Relaxed crystal structures

AgBiO3 (Pn-3), relaxed in r2SCAN:
{"group": "Pn-3", "origin": 1, "cell": {"a": 9.729}, "sites": [["Ag", "4b", 0.25, 0.25, 0.25], ["Ag", "8e", 0.834, 0.834, 0.834], ["Bi", "12g", 0.3345, 0.5, 0], ["O", "12f", 0.3593, 0, 0], ["O", "24h", -0.0003, 0.3168, 0.2821]]}

Ag8Sb6O19 (I23), relaxed in r2SCAN:
{"group": "I23", "cell": {"a": 9.434}, "sites": [["Ag", "8c", 0.1396, 0.1396, 0.1396], ["Ag", "8c", 0.8294, 0.8294, 0.8294], ["Sb", "12e", 0.3385, 0.5, 0], ["O", "12d", 0.3625, 0, 0], ["O", "24f", 0.0013, 0.3339, 0.2877], ["O", "2a", 0, 0, 0]]}

Ag14Sb12O37 (R3), relaxed in r2SCAN:
{"group": "R3", "cell": {"a": 13.431, "c": 16.204}, "sites": [["Ag", "3a", 0, 0, 0.2117], ["Ag", "3a", 0, 0, 0.8047], ["Ag", "9b", 0.2011, 0.1033, -0.0728], ["Ag", "9b", -0.1499, -0.0789, 0.0527], ["Ag", "9b", -0.2293, -0.1172, 0.5393], ["Ag", "9b", 0.2597, 0.1331, 0.4163], ["Sb", "9b", 0.0599, 0.2805, 0.2626], ["Sb", "9b", -0.059, -0.2765, -0.2989], ["Sb", "9b", 0.06, 0.2789, 0.76], ["Sb", "9b", -0.062, -0.2832, 0.2043], ["O", "9b", 0.2432, 0.1223, 0.1034], ["O", "9b", -0.2406, -0.1212, -0.139], ["O", "9b", 0.2419, 0.1214, 0.5993], ["O", "9b", -0.2459, -0.1245, 0.3638], ["O", "9b", -0.2089, -0.0787, 0.1909], ["O", "9b", 0.2058, 0.0787, -0.2259], ["O", "9b", -0.2092, -0.0811, 0.687], ["O", "9b", 0.2076, 0.0792, 0.2746], ["O", "9b", 0.0172, -0.3027, -0.0308], ["O", "9b", -0.0185, 0.3014, -0.0048], ["O", "9b", 0.0195, -0.3023, 0.468], ["O", "9b", -0.0182, 0.3027, 0.4952], ["O", "3a", 0, 0, -0.04]]}

Ag14Sb12O37 (R3), relaxed in LDA:
{"group": "R3", "cell": {"a": 13.268, "c": 16.003}, "sites": [["Ag", "3a", 0, 0, 0.2117], ["Ag", "3a", 0, 0, 0.8155], ["Ag", "9b", 0.1997, 0.1034, -0.062], ["Ag", "9b", -0.1462, -0.0777, 0.0618], ["Ag", "9b", -0.2396, -0.122, 0.5489], ["Ag", "9b", 0.2733, 0.1394, 0.4223], ["Sb", "9b", 0.0587, 0.2803, 0.2713], ["Sb", "9b", -0.0578, -0.2753, -0.2901], ["Sb", "9b", 0.0585, 0.2775, 0.768], ["Sb", "9b", -0.0614, -0.2832, 0.2137], ["O", "9b", 0.2424, 0.1211, 0.1124], ["O", "9b", -0.2382, -0.119, -0.1305], ["O", "9b", 0.2417, 0.1215, 0.607], ["O", "9b", -0.2471, -0.1264, 0.3741], ["O", "9b", -0.2046, -0.0785, 0.1986], ["O", "9b", 0.2009, 0.0789, -0.2147], ["O", "9b", -0.208, -0.0827, 0.6921], ["O", "9b", 0.2076, 0.0811, 0.2867], ["O", "9b", 0.0152, -0.2998, -0.021], ["O", "9b", -0.0181, 0.2972, 0.0023], ["O", "9b", 0.0168, -0.3, 0.4772], ["O", "9b", -0.0166, 0.2997, 0.5024], ["O", "3a", 0, 0, -0.0332]]}

Ag5Sb4O12 (R3m), relaxed in r2SCAN:
{"group": "R3m", "cell": {"a": 7.363, "c": 17.983}, "sites": [["Ag", "3a", 0, 0, 0.17], ["Ag", "3a", 0, 0, -0.0486], ["Ag", "9b", -0.208, 0.208, 0.147], ["Sb", "3a", 0, 0, 0.4778], ["Sb", "9b", 0.168, -0.168, 0.3113], ["O", "9b", 0.201, -0.201, 0.2031], ["O", "9b", -0.2018, 0.2018, -0.2483], ["O", "9b", -0.2012, 0.2012, 0.002], ["O", "9b", 0.2034, -0.2034, -0.0485]]}

Ag9Sb8O24 (Pm), relaxed in r2SCAN:
{"group": "Pm", "cell": {"a": 7.314, "b": 7.305, "c": 10.33, "beta": 90.02}, "sites": [["Ag", "1a", 0.38, 0, 0.19], ["Ag", "1a", -0.0419, 0, -0.0017], ["Ag", "1a", 0.5583, 0, 0.956], ["Ag", "2c", 0.2248, 0.3084, 0.2973], ["Ag", "1b", 0.4473, 0.5, 0.4954], ["Ag", "1b", 1.0255, 0.5, 0.5062], ["Ag", "2c", 0.7525, 0.2238, 0.7777], ["Sb", "1a", -0.0049, 0, 0.5179], ["Sb", "1a", 0.4936, 0, 0.5196], ["Sb", "2c", 0.2441, 0.2496, 0.7668], ["Sb", "1b", 0.4926, 0.5, 0.0182], ["Sb", "1b", -0.0082, 0.5, 0.0171], ["Sb", "2c", 0.7443, 0.2521, 0.2673], ["O", "1a", 0.2442, 0, 0.4426], ["O", "1a", 0.2433, 0, 0.84], ["O", "2c", 0.5425, 0.3002, 0.1435], ["O", "2c", 0.9414, 0.301, 0.1421], ["O", "1a", 0.7448, 0, 0.5917], ["O", "1a", 0.7387, 0, 0.1937], ["O", "2c", 0.4421, 0.3007, 0.8928], ["O", "2c", 0.044, 0.3011, 0.8916], ["O", "1b", 0.7421, 0.5, 0.9444], ["O", "1b", 0.7433, 0.5, 0.3425], ["O", "2c", 0.0463, 0.1996, 0.6413], ["O", "2c", 0.4436, 0.1994, 0.6428], ["O", "1b", 0.2421, 0.5, 0.0919], ["O", "1b", 0.244, 0.5, 0.6934], ["O", "2c", 0.9416, 0.1986, 0.3928], ["O", "2c", 0.5424, 0.1964, 0.3905]]}

Ag13Sb12O37 (R3), relaxed in r2SCAN:
{"group": "R3", "cell": {"a": 13.273, "c": 16.44}, "sites": [["Ag", "3a", 0, 0, 0.135], ["Ag", "3a", 0, 0, 0.8442], ["Ag", "3a", 0, 0, 0.3145], ["Ag", "3a", 0, 0, 0.6625], ["Ag", "9b", 0.1867, 0.1014, -0.0288], ["Ag", "9b", -0.2814, -0.1413, 0.0676], ["Ag", "9b", -0.2453, -0.1209, 0.5554], ["Sb", "9b", 0.0601, 0.2816, 0.2768], ["Sb", "9b", -0.0596, -0.2795, -0.283], ["Sb", "9b", 0.0564, 0.2766, 0.7782], ["Sb", "9b", -0.0596, -0.2806, 0.2166], ["O", "9b", 0.2428, 0.1202, 0.1176], ["O", "9b", -0.2387, -0.118, -0.1243], ["O", "9b", 0.2369, 0.1173, 0.619], ["O", "9b", -0.2422, -0.1206, 0.3744], ["O", "9b", -0.2079, -0.0809, 0.2041], ["O", "9b", 0.2056, 0.082, -0.2091], ["O", "9b", -0.2063, -0.0812, 0.7037], ["O", "9b", 0.2093, 0.0812, 0.2881], ["O", "9b", 0.0114, -0.3044, -0.0207], ["O", "9b", -0.0164, 0.3022, 0.0138], ["O", "9b", 0.0134, -0.3044, 0.4795], ["O", "9b", -0.0122, 0.3041, 0.5141], ["O", "3a", 0, 0, -0.0054]]}

Ag14Sb12O37 (Imm2), relaxed in r2SCAN:
{"group": "Imm2", "cell": {"a": 21.919, "b": 7.308, "c": 10.34}, "sites": [["Ag", "4c", 0.0866, 0, -0.0007], ["Ag", "4c", 0.2445, 0, 1], ["Ag", "4c", 0.4391, 0, 0.8978], ["Ag", "4c", 0.3831, 0, 0.1392], ["Ag", "4d", 0, 0.2335, 0.2413], ["Ag", "8e", 0.3317, 0.2997, 0.2892], ["Sb", "4c", 0.0837, 0, 0.5074], ["Sb", "4c", 0.2497, 0, 0.5084], ["Sb", "4c", 0.4159, 0, 0.5068], ["Sb", "4d", 0, 0.249, 0.7562], ["Sb", "8e", 0.3317, 0.251, 0.7551], ["O", "2a", 0, 0, 0.4391], ["O", "4c", 0.3327, 0, 0.4332], ["O", "2a", 0, 0, 0.8221], ["O", "4c", 0.3313, 0, 0.83], ["O", "8e", 0.1024, 0.3054, 0.1323], ["O", "8e", 0.2349, 0.3013, 0.1332], ["O", "8e", 0.4328, 0.2975, 0.1314], ["O", "2b", 0, 0.5, 0.0756], ["O", "4c", 0.1664, 0, 0.583], ["O", "2b", 0, 0.5, 0.6857], ["O", "4c", 0.1696, 0, 0.1812], ["O", "8e", 0.0676, 0.3031, 0.8785], ["O", "8e", 0.2665, 0.301, 0.8829], ["O", "8e", 0.3978, 0.3039, 0.8806], ["O", "2a", 0, 0, 0.118]]}

Ag14Sb12O37 (P1), relaxed in r2SCAN:
{"group": "P1", "cell": {"a": 9.447, "b": 9.45, "c": 9.447, "alpha": 90.56, "beta": 90.48, "gamma": 90.95}, "sites": [["Ag", "1a", 0.235, 0.235, 0.235], ["Ag", "1a", 0.6853, 0.6835, 0.6862], ["Ag", "1a", 0.1934, 0.8314, 0.8275], ["Ag", "1a", 0.8293, 0.188, 0.8308], ["Ag", "1a", 0.8469, 0.8382, 0.1778], ["Ag", "1a", 0.8305, 0.1847, 0.1932], ["Ag", "1a", 0.194, 0.8294, 0.1867], ["Ag", "1a", 0.2296, 0.2323, 0.7913], ["Ag", "1a", 0.3706, 0.634, 0.6736], ["Ag", "1a", 0.6384, 0.3677, 0.6725], ["Ag", "1a", 0.6665, 0.6711, 0.3605], ["Ag", "1a", 0.6398, 0.363, 0.3584], ["Ag", "1a", 0.3598, 0.6386, 0.3646], ["Ag", "1a", 0.3687, 0.3628, 0.5123], ["Sb", "1a", 0.3501, 0.5072, 0.0141], ["Sb", "1a", 0.6726, 0.5126, 0.0151], ["Sb", "1a", 0.0033, 0.3486, 0.5113], ["Sb", "1a", 0.0107, 0.6705, 0.5143], ["Sb", "1a", 0.51, 0.0061, 0.3502], ["Sb", "1a", 0.5127, 0.0072, 0.673], ["Sb", "1a", 0.1693, 0.0075, 0.5101], ["Sb", "1a", 0.8495, 0.0064, 0.5137], ["Sb", "1a", 0.5122, 0.1678, 0.0134], ["Sb", "1a", 0.5153, 0.8481, 0.011], ["Sb", "1a", 0.0104, 0.5099, 0.1728], ["Sb", "1a", 0.0084, 0.5133, 0.8529], ["O", "1a", 0.3755, 0.0046, 0.0094], ["O", "1a", 0.6527, 0.0117, 0.0175], ["O", "1a", 0.0028, 0.3738, 0.0107], ["O", "1a", 0.0153, 0.6507, 0.0162], ["O", "1a", 0.0073, 0.0034, 0.3716], ["O", "1a", -0.1549, -0.2055, 0.513], ["O", "1a", 0.1437, 0.5088, 0.5109], ["O", "1a", 0.8701, 0.5096, 0.5102], ["O", "1a", 0.5135, 0.1433, 0.5118], ["O", "1a", 0.507, 0.8699, 0.5106], ["O", "1a", 0.5117, 0.5102, 0.1518], ["O", "1a", 0.5108, 0.5083, 0.8776], ["O", "1a", 0.0068, 0.3429, 0.2978], ["O", "1a", 0.0146, 0.6763, 0.3009], ["O", "1a", 0.0044, 0.3457, 0.7237], ["O", "1a", 0.0165, 0.6749, 0.7253], ["O", "1a", 0.2961, 0.0103, 0.3448], ["O", "1a", 0.2994, 0.0139, 0.6758], ["O", "1a", 0.7227, 0.0018, 0.3454], ["O", "1a", 0.7233, 0.0095, 0.6768], ["O", "1a", 0.3474, 0.2943, 0.0132], ["O", "1a", 0.6775, 0.299, 0.0158], ["O", "1a", 0.3464, 0.7197, 0.0093], ["O", "1a", 0.6781, 0.7235, 0.0173], ["O", "1a", 0.5128, 0.1723, 0.2255], ["O", "1a", 0.5048, 0.8417, 0.2229], ["O", "1a", 0.5165, 0.1721, 0.8021], ["O", "1a", 0.5101, 0.8422, 0.7989], ["O", "1a", 0.2229, 0.5072, 0.1783], ["O", "1a", 0.2207, 0.5038, 0.8501], ["O", "1a", 0.7993, 0.5144, 0.1805], ["O", "1a", 0.7966, 0.5128, 0.8482], ["O", "1a", 0.1703, 0.2217, 0.5095], ["O", "1a", 0.8421, 0.2178, 0.5066], ["O", "1a", 0.1772, 0.7975, 0.5137], ["O", "1a", 0.5322, 0.5288, 0.517], ["O", "1a", 1.0124, 1.0121, 0.6484]]}
